Relaxed structures from a DFT study of AlH3Br adsorbed on Al/Sc-terminated Al3Sc(111)

They can include metastable forms and reference structures, such as a clean host or a free molecule. Learned potentials proposed many of the starting structures, and made any amorphous part.

A slab (Al49BrH3Sc16), relaxed in rev-vdW-DF2 with the first 32 atoms held:
69
Lattice="11.5808 0 0 -5.7904 10.0292 0 0 0 25" pbc="T T F"
Sc 0 0 6
Al 2.895 0 6
Sc 5.79 0 6
Al 8.686 0 6
Al -1.448 2.507 6
Al 1.448 2.507 6
Al 4.343 2.507 6
Al 7.238 2.507 6
Sc -2.895 5.015 6
Al 0 5.015 6
Sc 2.895 5.015 6
Al 5.79 5.015 6
Al -4.343 7.522 6
Al -1.448 7.522 6
Al 1.448 7.522 6
Al 4.343 7.522 6
Al 1.448 0.836 8.364
Al 4.343 0.836 8.364
Al 7.238 0.836 8.364
Al 10.133 0.836 8.364
Sc 0 3.343 8.364
Al 2.895 3.343 8.364
Sc 5.79 3.343 8.364
Al 8.686 3.343 8.364
Al -1.448 5.85 8.364
Al 1.448 5.85 8.364
Al 4.343 5.85 8.364
Al 7.238 5.85 8.364
Sc -2.895 8.358 8.364
Al 0 8.358 8.364
Sc 2.895 8.358 8.364
Al 5.79 8.358 8.364
Sc 2.893 1.67 10.722
Sc 8.675 1.664 10.727
Sc 5.793 6.684 10.719
Al -1.47 9.201 10.743
Al 1.454 9.196 10.725
Al -0.003 1.702 10.778
Al 5.786 1.719 10.767
Al -1.443 4.161 10.754
Al 1.431 4.17 10.76
Al 4.35 4.176 10.772
Al 7.208 4.156 10.767
Al -2.908 6.701 10.752
Sc -0.026 6.701 10.772
Al 2.881 6.715 10.782
Al -4.31 9.174 10.762
Al 4.304 9.168 10.778
Sc 5.813 0.002 13.031
Sc -5.774 10.01 13.045
Al -0.009 4.878 13.137
Sc 2.875 5.018 13.102
Sc 8.7 4.985 13.08
Al 5.774 4.968 13.237
Al -4.298 7.531 13.193
Al 1.52 7.581 13.165
Al -2.873 10.004 13.23
Al 1.444 2.474 13.253
Al 4.368 2.517 13.26
Al 7.217 2.506 13.27
Al 10.14 2.45 13.267
Al 4.372 7.524 13.266
Al 2.913 9.993 13.275
Al -1.445 7.58 13.361
H 1.345 5.943 14.067
H -2.978 5.222 15.121
H -1.188 7.329 15.159
Al -1.379 5.619 15.341
Br -0.392 5.001 17.296

A slab (Al49BrH3Sc16), relaxed in rev-vdW-DF2 with the first 32 atoms held:
69
Lattice="11.5808 0 0 -5.7904 10.0292 0 0 0 25" pbc="T T F"
Sc 0 0 6
Al 2.895 0 6
Sc 5.79 0 6
Al 8.686 0 6
Al -1.448 2.507 6
Al 1.448 2.507 6
Al 4.343 2.507 6
Al 7.238 2.507 6
Sc -2.895 5.015 6
Al 0 5.015 6
Sc 2.895 5.015 6
Al 5.79 5.015 6
Al -4.343 7.522 6
Al -1.448 7.522 6
Al 1.448 7.522 6
Al 4.343 7.522 6
Al 1.448 0.836 8.364
Al 4.343 0.836 8.364
Al 7.238 0.836 8.364
Al 10.133 0.836 8.364
Sc 0 3.343 8.364
Al 2.895 3.343 8.364
Sc 5.79 3.343 8.364
Al 8.686 3.343 8.364
Al -1.448 5.85 8.364
Al 1.448 5.85 8.364
Al 4.343 5.85 8.364
Al 7.238 5.85 8.364
Sc -2.895 8.358 8.364
Al 0 8.358 8.364
Sc 2.895 8.358 8.364
Al 5.79 8.358 8.364
Sc 2.891 1.672 10.72
Sc 8.68 1.674 10.724
Al -1.46 4.167 10.733
Al 1.442 4.164 10.741
Al -2.916 6.699 10.739
Sc 5.782 6.684 10.719
Al -1.471 9.201 10.744
Al -0.004 1.71 10.778
Al 5.788 1.708 10.762
Al 4.363 4.167 10.756
Al 7.195 4.159 10.755
Al 2.891 6.712 10.755
Al -4.317 9.176 10.773
Al 1.463 9.184 10.754
Al 4.301 9.173 10.778
Sc -0.021 6.678 10.853
Sc 5.796 0.014 13.052
Sc 11.578 0 13.054
Sc 2.903 5.02 13.061
Sc 8.671 5.009 13.054
Al -1.434 2.513 13.204
Al 1.444 2.504 13.22
Al 4.363 2.531 13.242
Al -0.008 4.921 13.25
Al 5.779 4.982 13.235
Al -4.339 7.54 13.203
Al 1.54 7.585 13.16
Al -2.899 10.017 13.218
Al 7.209 2.516 13.255
Al 4.342 7.536 13.262
Al -1.518 7.571 13.291
Al 2.897 10.021 13.26
H 0.187 5.285 14.978
H -1.145 7.482 15.037
H -2.797 5.088 15.066
Al -1.377 5.835 15.491
Br -1.248 5.792 17.765

A slab (Al49BrH3Sc16), relaxed in rev-vdW-DF2 with the first 32 atoms held:
69
Lattice="11.5808 0 0 -5.7904 10.0292 0 0 0 25" pbc="T T F"
Sc 0 0 6
Al 2.895 0 6
Sc 5.79 0 6
Al 8.686 0 6
Al -1.448 2.507 6
Al 1.448 2.507 6
Al 4.343 2.507 6
Al 7.238 2.507 6
Sc -2.895 5.015 6
Al 0 5.015 6
Sc 2.895 5.015 6
Al 5.79 5.015 6
Al -4.343 7.522 6
Al -1.448 7.522 6
Al 1.448 7.522 6
Al 4.343 7.522 6
Al 1.448 0.836 8.364
Al 4.343 0.836 8.364
Al 7.238 0.836 8.364
Al 10.133 0.836 8.364
Sc 0 3.343 8.364
Al 2.895 3.343 8.364
Sc 5.79 3.343 8.364
Al 8.686 3.343 8.364
Al -1.448 5.85 8.364
Al 1.448 5.85 8.364
Al 4.343 5.85 8.364
Al 7.238 5.85 8.364
Sc -2.895 8.358 8.364
Al 0 8.358 8.364
Sc 2.895 8.358 8.364
Al 5.79 8.358 8.364
Sc 2.897 1.682 10.737
Sc 8.695 1.651 10.717
Al 4.338 4.166 10.729
Sc 0.002 6.694 10.709
Al -4.363 9.223 10.726
Al 1.437 9.169 10.714
Al 0 1.702 10.764
Al 5.793 1.695 10.764
Al -1.453 4.19 10.768
Al 1.392 4.154 10.768
Al 7.217 4.152 10.811
Al -2.884 6.694 10.765
Al 2.886 6.707 10.756
Sc 5.8 6.669 10.766
Al -1.507 9.172 10.78
Al 4.304 9.154 10.808
Sc 2.868 4.988 13.033
Al -4.27 7.639 13.049
Sc -0.007 10.012 13.041
Al -1.411 2.61 13.136
Al 2.791 9.99 13.118
Sc 11.538 0.021 13.155
Al 7.238 2.434 13.178
Al 5.687 4.934 13.213
Sc 8.66 5.038 13.184
Al 4.355 7.411 13.217
Al -1.434 7.547 13.226
Al 1.474 7.529 13.224
Al 1.423 2.537 13.27
Al 4.363 2.518 13.274
Al -0.002 5.018 13.255
Al -2.884 10.026 13.265
H 9.875 0.49 14.336
H -5.54 9.821 15.177
Al 4.582 8.989 15.335
Br 7.192 5.571 15.356
H 3.873 8.885 16.746

A slab (Al49BrH3Sc16), relaxed in rev-vdW-DF2 with the first 32 atoms held:
69
Lattice="11.5808 0 0 -5.7904 10.0292 0 0 0 25" pbc="T T F"
Sc 0 0 6
Al 2.895 0 6
Sc 5.79 0 6
Al 8.686 0 6
Al -1.448 2.507 6
Al 1.448 2.507 6
Al 4.343 2.507 6
Al 7.238 2.507 6
Sc -2.895 5.015 6
Al 0 5.015 6
Sc 2.895 5.015 6
Al 5.79 5.015 6
Al -4.343 7.522 6
Al -1.448 7.522 6
Al 1.448 7.522 6
Al 4.343 7.522 6
Al 1.448 0.836 8.364
Al 4.343 0.836 8.364
Al 7.238 0.836 8.364
Al 10.133 0.836 8.364
Sc 0 3.343 8.364
Al 2.895 3.343 8.364
Sc 5.79 3.343 8.364
Al 8.686 3.343 8.364
Al -1.448 5.85 8.364
Al 1.448 5.85 8.364
Al 4.343 5.85 8.364
Al 7.238 5.85 8.364
Sc -2.895 8.358 8.364
Al 0 8.358 8.364
Sc 2.895 8.358 8.364
Al 5.79 8.358 8.364
Sc 2.888 1.673 10.72
Sc 8.67 1.665 10.736
Al 7.214 4.184 10.74
Sc -0.008 6.675 10.716
Sc 5.792 6.695 10.719
Al 4.346 9.176 10.722
Al -0.009 1.702 10.77
Al 5.78 1.702 10.78
Al -1.433 4.158 10.769
Al 1.41 4.157 10.771
Al 4.369 4.166 10.774
Al -2.895 6.726 10.773
Al 2.891 6.725 10.783
Al -4.31 9.18 10.765
Al -1.451 9.19 10.784
Al 1.464 9.172 10.784
Sc 2.884 5.004 13.058
Sc 8.676 5.019 13.058
Al 2.971 9.909 13.128
Sc 5.789 10.018 13.052
Sc 5.821 0.012 13.158
Al 4.342 2.539 13.239
Al 10.116 2.494 13.24
Al 7.163 2.631 13.159
Al -1.468 7.517 13.234
Al 1.458 7.494 13.237
Al -2.916 10 13.223
Al 1.417 2.508 13.27
Al -0.018 4.972 13.265
Al 5.764 5.014 13.252
Al -4.316 7.545 13.252
Al 4.335 7.502 13.269
H 7.427 0.727 14.213
H -0.331 9.877 15.169
Al 6.899 0.263 15.885
H 1.975 9.18 16.598
Br 6.866 2.352 16.852

A slab (Al49BrH3Sc16), relaxed in rev-vdW-DF2 with the first 32 atoms held:
69
Lattice="11.5808 0 0 -5.7904 10.0292 0 0 0 25" pbc="T T F"
Sc 0 0 6
Al 2.895 0 6
Sc 5.79 0 6
Al 8.686 0 6
Al -1.448 2.507 6
Al 1.448 2.507 6
Al 4.343 2.507 6
Al 7.238 2.507 6
Sc -2.895 5.015 6
Al 0 5.015 6
Sc 2.895 5.015 6
Al 5.79 5.015 6
Al -4.343 7.522 6
Al -1.448 7.522 6
Al 1.448 7.522 6
Al 4.343 7.522 6
Al 1.448 0.836 8.364
Al 4.343 0.836 8.364
Al 7.238 0.836 8.364
Al 10.133 0.836 8.364
Sc 0 3.343 8.364
Al 2.895 3.343 8.364
Sc 5.79 3.343 8.364
Al 8.686 3.343 8.364
Al -1.448 5.85 8.364
Al 1.448 5.85 8.364
Al 4.343 5.85 8.364
Al 7.238 5.85 8.364
Sc -2.895 8.358 8.364
Al 0 8.358 8.364
Sc 2.895 8.358 8.364
Al 5.79 8.358 8.364
Al -0.034 1.659 10.74
Al 5.81 1.652 10.717
Sc 8.671 1.667 10.706
Al 1.443 4.215 10.74
Sc -0.002 6.702 10.706
Sc 5.787 6.688 10.684
Al -1.42 9.186 10.716
Sc 2.892 1.673 10.802
Al -1.409 4.157 10.768
Al 4.354 4.196 10.754
Al 7.203 4.157 10.771
Al -2.893 6.728 10.771
Al 2.897 6.702 10.816
Al -4.353 9.175 10.754
Al 1.473 9.179 10.79
Al 4.33 9.184 10.816
Al 1.118 2.699 12.973
Sc -2.873 5.002 13.036
Sc 5.75 0.024 13.121
Al 4.591 2.626 13.053
Al -2.872 9.752 13.051
Sc 0.1 0.025 13.181
Sc 2.925 4.918 13.179
Al 5.866 5.068 13.221
Al 7.229 7.43 13.221
Al 7.281 2.513 13.27
Al 10.05 2.485 13.27
Al -0.021 5.099 13.271
Al -1.429 7.483 13.27
Al 1.483 7.536 13.263
Al 4.341 7.524 13.266
Al 2.902 9.993 13.263
H 4.061 1.007 14.277
H 1.836 0.084 14.427
H 3.733 3.391 14.423
Al 2.538 1.873 14.899
Br 2.582 1.859 17.177

A slab (Al49BrH3Sc16), relaxed in rev-vdW-DF2 with the first 32 atoms held:
69
Lattice="11.5808 0 0 -5.7904 10.0292 0 0 0 25" pbc="T T F"
Sc 0 0 6
Al 2.895 0 6
Sc 5.79 0 6
Al 8.686 0 6
Al -1.448 2.507 6
Al 1.448 2.507 6
Al 4.343 2.507 6
Al 7.238 2.507 6
Sc -2.895 5.015 6
Al 0 5.015 6
Sc 2.895 5.015 6
Al 5.79 5.015 6
Al -4.343 7.522 6
Al -1.448 7.522 6
Al 1.448 7.522 6
Al 4.343 7.522 6
Al 1.448 0.836 8.364
Al 4.343 0.836 8.364
Al 7.238 0.836 8.364
Al 10.133 0.836 8.364
Sc 0 3.343 8.364
Al 2.895 3.343 8.364
Sc 5.79 3.343 8.364
Al 8.686 3.343 8.364
Al -1.448 5.85 8.364
Al 1.448 5.85 8.364
Al 4.343 5.85 8.364
Al 7.238 5.85 8.364
Sc -2.895 8.358 8.364
Al 0 8.358 8.364
Sc 2.895 8.358 8.364
Al 5.79 8.358 8.364
Sc 2.905 1.686 10.713
Sc 8.697 1.67 10.73
Al -2.889 6.71 10.746
Sc 0 6.689 10.726
Al 2.878 6.717 10.745
Al 1.468 9.174 10.74
Al 0.015 1.689 10.772
Al 5.802 1.712 10.77
Al -1.424 4.167 10.76
Al 1.41 4.157 10.759
Al 4.367 4.177 10.751
Al 7.212 4.172 10.762
Sc 5.766 6.707 10.785
Al -4.331 9.202 10.783
Al -1.486 9.18 10.767
Al 4.318 9.194 10.757
Sc 2.895 5.007 13.033
Sc 0.008 10.027 13.043
Sc -2.891 5.026 13.065
Al -4.245 7.572 13.133
Al 2.947 0.01 13.212
Al 8.585 0.048 13.167
Sc 11.573 0.001 13.184
Al 1.444 2.543 13.222
Al -1.418 2.592 13.187
Al 5.802 4.917 13.187
Al -1.434 7.537 13.241
Al 1.488 7.535 13.219
Al 4.36 2.514 13.264
Al 7.229 2.522 13.287
Al 0.006 5 13.255
Al 4.392 7.389 13.451
H 4.117 9.179 13.927
H 4.723 7.241 15.253
Al 6.267 7.939 15.52
Br 0.029 0.221 16.009
H 7.04 7.25 16.723
